Relaxed surfaces of BiLaSeO2 (I41/amd)

Miller indices refer to the conventional cell with roughly a = 5.6 Å, c = 24.6 Å. A slab's termination, or an adsorbate's site, needn't be the most stable one. Unless it was free, the lattice is the bulk crystal's, which may come from another functional.

A (001) slab (4 Bi, 4 La, 8 O and 4 Se atoms), relaxed in r2SCAN:
20
Lattice="5.5916 0 0 0 5.5916 0 0 0 28.126" pbc="T T F"
Se 0 0 8.206
La 2.796 0 9.605
Bi 0 2.796 9.772
O 1.446 1.469 10.936
O 4.146 1.469 10.936
O 1.446 4.123 10.936
O 4.146 4.123 10.936
La 0 0 12.165
Bi 2.796 2.796 12.205
Se 2.796 0 14.051
Se 0 2.796 14.075
Bi 2.796 2.796 15.921
La 0 0 15.961
O 1.469 1.446 17.19
O 4.123 1.446 17.19
O 1.469 4.146 17.19
O 4.123 4.146 17.19
Bi 2.796 0 18.354
La 0 2.796 18.521
Se 0 0 19.92

A (116) slab (16 Bi, 16 La, 32 O and 16 Se atoms), relaxed in r2SCAN:
80
Lattice="7.9077 0 0 0 17.3075 0 0 0 25.7657" pbc="T T F"
O 5.981 1.262 7.65
O 3.904 9.916 7.65
O 1.888 1.659 7.766
O 0.089 10.313 7.766
La 4.01 7.797 8.386
La 5.875 16.451 8.386
La 7.742 2.299 8.477
Bi 0.107 7.431 8.543
La 2.143 10.953 8.477
Bi 1.87 16.085 8.543
Se 1.944 5.293 8.617
Se 0.033 13.947 8.617
Bi 3.63 2.183 8.739
Se 6.068 5.329 8.68
Bi 6.255 10.837 8.739
Se 3.816 13.982 8.68
O 7.88 0.048 9.315
O 3.877 0.122 9.264
O 2.005 8.702 9.315
O 6.008 8.776 9.264
O 0.05 7.388 10.697
O 1.926 16.042 10.697
O 3.952 7.429 10.779
O 5.933 16.082 10.779
Se 2.123 2.411 11.285
La 0.017 5.031 11.283
Bi 3.953 5.205 11.33
Se 7.762 11.065 11.285
La 1.96 13.685 11.283
Bi 5.931 13.858 11.33
Se 6.015 2.327 11.374
Se 3.869 10.981 11.374
Bi 2.058 8.343 11.482
Bi 7.826 16.997 11.482
La 5.955 8.332 11.613
La 3.929 16.986 11.613
O 2.021 6.09 12.134
O 7.863 14.743 12.134
O 5.916 6.04 12.211
O 3.969 14.693 12.211
O 3.969 4.712 13.554
O 7.863 4.662 13.632
O 2.021 13.316 13.632
O 5.916 13.366 13.554
La 3.929 2.42 14.152
La 5.955 11.073 14.152
Bi 7.826 2.409 14.283
Bi 2.058 11.062 14.283
Bi 5.931 5.548 14.435
Se 3.869 8.425 14.392
Bi 3.953 14.201 14.435
Se 6.015 17.079 14.392
La 1.96 5.721 14.482
Se 7.762 8.341 14.481
La 0.017 14.374 14.482
Se 2.123 16.995 14.481
O 5.933 3.324 14.987
O 3.952 11.977 14.987
O 1.926 3.364 15.069
O 0.05 12.017 15.069
O 3.877 1.976 16.502
O 7.88 2.05 16.451
O 6.008 10.63 16.502
O 2.005 10.704 16.451
Bi 6.255 8.569 17.027
Bi 3.63 17.223 17.027
Se 3.816 5.423 17.086
Se 0.033 5.459 17.149
Se 1.944 14.113 17.149
Se 6.068 14.077 17.086
Bi 1.87 3.321 17.223
Bi 0.107 11.974 17.223
La 2.143 8.453 17.289
La 7.742 17.107 17.289
La 5.875 2.955 17.38
La 4.01 11.609 17.38
O 1.888 0.439 17.999
O 0.089 9.093 17.999
O 5.981 0.836 18.116
O 3.904 9.49 18.116

A (114) slab (16 Bi, 16 La, 32 O and 16 Se atoms), relaxed in r2SCAN:
80
Lattice="7.9077 0 0 3.9538 14.879 0 0 0 28.7401" pbc="T T F"
Bi 6.027 3.232 7.892
La 2.044 3.403 7.858
O 7.976 4.428 8.212
O 3.889 4.705 8.22
Se 4.046 1.115 8.493
Se 7.766 1.122 8.459
O 3.962 12.133 8.486
O 7.845 12.19 8.581
La 9.883 13.209 9.074
Bi 5.824 13.144 9.273
La 3.922 9.983 9.574
Bi 7.904 10.214 9.581
O 5.891 3.726 9.955
O 2.03 3.754 10.113
O 9.851 11.069 10.094
Se 1.998 7.418 10.191
O 5.929 11.156 10.165
Bi 3.952 5.18 10.271
Se 5.911 7.498 10.259
La 7.909 4.895 10.492
La 5.894 1.625 11.172
Bi 2.065 1.755 11.223
Se 3.973 13.761 11.601
Se 7.826 13.867 11.716
O 7.933 2.814 11.842
O 7.925 10.159 11.764
O 3.926 2.657 11.865
O 3.919 10.116 11.88
La 5.921 11.249 12.584
Bi 9.875 11.193 12.607
La 7.909 7.972 12.836
Bi 3.956 8.071 12.897
O 1.915 1.699 13.503
O 5.911 9.084 13.547
O 9.898 9.16 13.503
O 5.988 1.697 13.553
Se 5.98 5.386 13.655
Se 1.94 5.495 13.712
Bi 7.893 2.76 14.043
La 3.961 2.816 14.158
La 5.923 14.419 14.582
Bi 9.899 14.475 14.698
Se 7.945 11.74 15.028
Se 3.904 11.848 15.085
O 4.016 0.657 15.237
O 7.851 0.659 15.188
O 7.895 8.075 15.237
O 3.974 8.151 15.193
Bi 5.928 9.164 15.843
La 9.883 9.263 15.904
Bi 7.917 6.042 16.133
La 3.963 5.986 16.156
O 5.965 7.119 16.861
O 9.859 14.421 16.898
O 5.959 14.578 16.875
Se 2.059 3.367 17.024
O 1.959 7.076 16.976
Se 5.911 3.474 17.139
Bi 3.866 0.601 17.517
La 7.944 0.731 17.568
La 9.883 12.34 18.248
Se 3.973 9.737 18.481
Se 7.886 9.817 18.549
Bi 5.932 12.055 18.469
O 3.955 6.079 18.575
O 7.942 6.166 18.646
O 7.855 13.481 18.627
O 3.993 13.509 18.785
Bi 1.98 7.021 19.16
La 5.963 7.252 19.166
Bi 4.061 4.091 19.467
La 7.91 4.026 19.666
Se 1.885 1.241 20.248
O 2.039 5.045 20.159
Se 6.073 1.234 20.281
O 5.922 5.102 20.254
O 5.995 12.53 20.52
O 9.816 12.807 20.529
Bi 3.857 14.003 20.849
La 7.841 13.832 20.882

A (105) slab (24 Bi, 24 La, 48 O and 24 Se atoms), relaxed in r2SCAN with the first 42 atoms held:
120
Lattice="11.1831 0 0 -2.7958 18.8219 0 0 0 26.8729" pbc="T T F"
Se 2.796 4.326 11.564
Se 8.387 4.326 11.564
Bi 2.796 0.91 11.95
Bi 8.387 0.91 11.95
Bi 0 16.037 12.027
Bi 5.592 16.037 12.027
O -1.351 17.884 11.989
O 1.351 17.884 11.989
O 4.241 17.884 11.989
O 6.943 17.884 11.989
Se 0 12.62 12.413
Se 5.592 12.62 12.413
La 0 5.529 12.898
La 5.592 5.529 12.898
O 1.398 7.47 12.893
O 4.194 7.47 12.893
O 6.989 7.47 12.893
O 9.785 7.47 12.893
Bi 0 9.283 12.886
Bi 5.592 9.283 12.886
Se 0 2.171 13.349
Se 5.592 2.171 13.349
La 2.796 13.902 13.834
La 8.387 13.902 13.834
O -1.351 15.808 13.861
O 1.351 15.808 13.861
O 4.241 15.808 13.861
O 6.943 15.808 13.861
La 2.796 17.714 13.887
La 8.387 17.714 13.887
Se 2.796 10.623 14.372
Se 8.387 10.623 14.372
Bi 2.796 3.511 14.835
Bi 8.387 3.511 14.835
O 1.398 5.324 14.828
O 4.194 5.324 14.828
O 6.989 5.324 14.828
O 9.785 5.324 14.828
La 2.796 7.265 14.823
La 8.387 7.265 14.823
Se 2.796 0.174 15.309
Se 8.387 0.174 15.309
Se 8.388 8.574 8.122
Bi 2.797 1.337 8.423
Bi 8.387 1.432 8.412
O 1.486 3.231 8.423
O 4.107 3.231 8.423
O 7.087 3.267 8.422
O 9.69 3.267 8.422
Bi 2.796 4.856 8.728
Bi 8.389 4.947 8.728
Se 0.007 17.069 8.809
Se 5.584 17.003 8.877
La -0.178 9.742 9.128
La 5.769 9.747 9.126
O 1.309 11.633 9.205
O 4.284 11.634 9.205
O -1.338 11.727 9.301
O 6.929 11.729 9.302
Bi 0.049 13.294 9.618
Bi 5.543 13.306 9.61
Se 0.037 6.257 9.74
Se 5.553 6.256 9.74
La 2.803 17.828 10.047
La 8.38 17.822 10.047
O 1.438 1.095 10.108
O 4.156 1.097 10.109
O 7.033 1.104 10.104
O 9.74 1.104 10.104
La -0.005 3.032 10.148
La 5.598 3.034 10.148
Se 2.801 14.66 10.776
Se 8.381 14.729 10.809
La 2.799 11.377 10.925
Bi 8.387 7.763 10.989
O 1.384 9.419 11.006
O 4.206 9.418 11.005
La 8.385 11.487 11.024
O -1.385 9.511 11.115
O 6.976 9.511 11.114
Bi 2.796 7.684 11.156
Bi 5.592 15.581 15.644
O -1.345 13.669 15.71
O 1.345 13.668 15.711
Bi 0 15.481 15.777
Bi 0.001 11.731 15.886
O 4.232 13.787 15.877
O 6.951 13.788 15.876
Se 0.014 8.388 16.098
Se 5.581 8.425 16.118
Bi 5.588 11.95 16.093
O 1.417 3.333 16.615
O 4.182 3.339 16.619
O 6.995 3.346 16.616
O 9.767 3.336 16.612
Bi 0.006 5.394 16.605
Bi 5.591 5.366 16.604
La 0.008 1.419 16.67
La 5.584 1.415 16.672
Se 2.853 16.944 17.033
Se 8.327 16.942 17.032
La 2.868 9.827 17.419
La 8.308 9.831 17.414
O -1.426 11.478 17.515
O 1.423 11.48 17.517
O 4.126 11.634 17.718
O 7.054 11.635 17.719
La 2.572 13.523 17.66
La 8.61 13.523 17.658
Se 2.796 6.382 17.978
Se 8.382 6.395 17.991
Bi -0.001 18.386 18.109
Bi 5.594 18.466 18.095
La 2.794 3.118 18.43
La 8.389 3.175 18.418
O 1.459 1.216 18.456
O 4.131 1.215 18.455
O 7.052 1.258 18.457
O 9.727 1.257 18.46
Se -0.001 14.741 18.749
